Relaxed surfaces of SbSc3Te3 (Pm-3m)

Miller indices refer to the conventional cell with roughly a = 5.8 Å. A slab's termination, or an adsorbate's site, needn't be the most stable one. Unless it was free, the lattice is the bulk crystal's, which may come from another functional.

A (100) slab (3 Sb, 9 Sc and 9 Te atoms), relaxed in r2SCAN+rVV10 with the first 7 atoms held:
21
Lattice="5.8103 0 0 0 5.8103 0 0 0 29.4258" pbc="T T F"
Sb 0 0 13.26
Sc 2.905 0 13.26
Sc 0 2.905 13.26
Te 2.905 2.905 13.26
Sc 0 0 16.165
Te 2.905 0 16.165
Te 0 2.905 16.165
Te 2.905 2.905 6.88
Sb 0 0 7.321
Sc 2.905 0 7.592
Sc 0 2.905 7.592
Sc 0 0 10.308
Te 2.905 0 10.335
Te 0 2.905 10.335
Te 2.905 2.905 19.001
Sb 0 0 19.052
Sc 2.905 0 19.135
Sc 0 2.905 19.135
Sc 0 0 21.879
Te 2.905 0 22.032
Te 0 2.905 22.032

A (310) slab (6 Sb, 18 Sc and 18 Te atoms), relaxed in r2SCAN+rVV10 with the first 17 atoms held:
42
Lattice="5.8103 0 0 0 18.3738 0 0 0 27.7617" pbc="T T F"
Sb 0 1.837 12.043
Sc 2.905 1.837 12.043
Te 0 11.024 12.043
Sc 0 8.268 12.962
Te 2.905 8.268 12.962
Sc 0 17.455 12.962
Te 2.905 17.455 12.962
Te 0 5.512 13.881
Sb 0 14.699 13.881
Sc 2.905 14.699 13.881
Sc 0 2.756 14.8
Te 2.905 2.756 14.8
Sc 0 11.943 14.8
Te 2.905 11.943 14.8
Te 0 0 15.718
Sb 0 9.187 15.718
Sc 2.905 9.187 15.718
Te 2.905 15.124 6.985
Sc 0 15.294 7.72
Sb 0 12.597 8.339
Sc 2.905 12.729 8.558
Te 2.905 9.763 8.752
Sc 0 10.006 9.499
Te 0 16.507 10.117
Sb 0 7.233 10.156
Sc 2.905 7.319 10.384
Te 2.905 4.371 10.538
Te 2.905 13.708 11.144
Sc 0 13.803 11.085
Sc 0 4.591 11.3
Sc 0 15.645 16.532
Te 2.905 6.459 16.572
Te 2.905 15.625 16.639
Sc 0 6.449 16.696
Sb 0 3.612 17.541
Sc 2.905 3.864 17.501
Te 0 12.932 17.558
Sc 0 10.222 18.339
Te 2.905 10.143 18.459
Te 0 7.483 19.418
Sc 0 4.854 20.011
Te 2.905 4.205 20.351

A (110) slab (4 Sb, 12 Sc and 12 Te atoms), relaxed in r2SCAN+rVV10:
28
Lattice="5.8103 0 0 0 8.217 0 0 0 31.334" pbc="T T F"
Te 2.905 5.754 7.175
Sc 0 6.18 7.764
Te 0 0.01 9.484
Sb 0 4.036 9.488
Sc 2.905 4.286 9.645
Te 2.905 2.018 11.421
Sc 0 2.079 11.54
Sc 0 6.176 11.543
Te 2.905 6.215 11.635
Sb 0 0.023 13.606
Sc 2.905 0.088 13.628
Te 0 4.123 13.613
Sc 0 2.079 15.661
Te 2.905 2.125 15.65
Sc 0 6.188 15.673
Te 2.905 6.233 15.684
Te 0 0.015 17.721
Sb 0 4.131 17.728
Sc 2.905 4.197 17.707
Te 2.905 2.107 19.699
Sc 0 2.067 19.791
Sc 0 6.187 19.794
Te 2.905 6.127 19.913
Sc 2.905 0.178 21.689
Sb 0 8.145 21.847
Te 0 4.118 21.85
Sc 0 2.071 23.57
Te 2.905 1.645 24.159

A (210) slab (4 Sb, 12 Sc and 12 Te atoms), relaxed in r2SCAN+rVV10 with the first 14 atoms held:
28
Lattice="5.8103 0 0 0 12.9923 0 0 0 26.593" pbc="T T F"
Sb 0 2.598 11.348
Sc 2.905 2.598 11.348
Sc 0 9.095 11.348
Te 2.905 9.095 11.348
Sc 0 0 12.647
Te 2.905 0 12.647
Te 0 6.496 12.647
Sc 0 3.898 13.946
Te 2.905 3.898 13.946
Sb 0 10.394 13.946
Sc 2.905 10.394 13.946
Te 0 1.299 15.245
Sc 0 7.795 15.245
Te 2.905 7.795 15.245
Te 2.905 9.92 7.051
Sc 0 10.178 7.766
Sb 0 7.593 8.741
Sc 2.905 7.755 8.926
Te 2.905 4.848 9.479
Te 0 11.662 9.995
Sc 0 5.186 10.239
Sc 0 11.744 16.414
Sb 0 5.115 16.536
Sc 2.905 5.344 16.479
Te 2.905 11.697 16.524
Te 0 9.198 17.839
Sc 0 6.691 18.81
Te 2.905 6.098 19.252
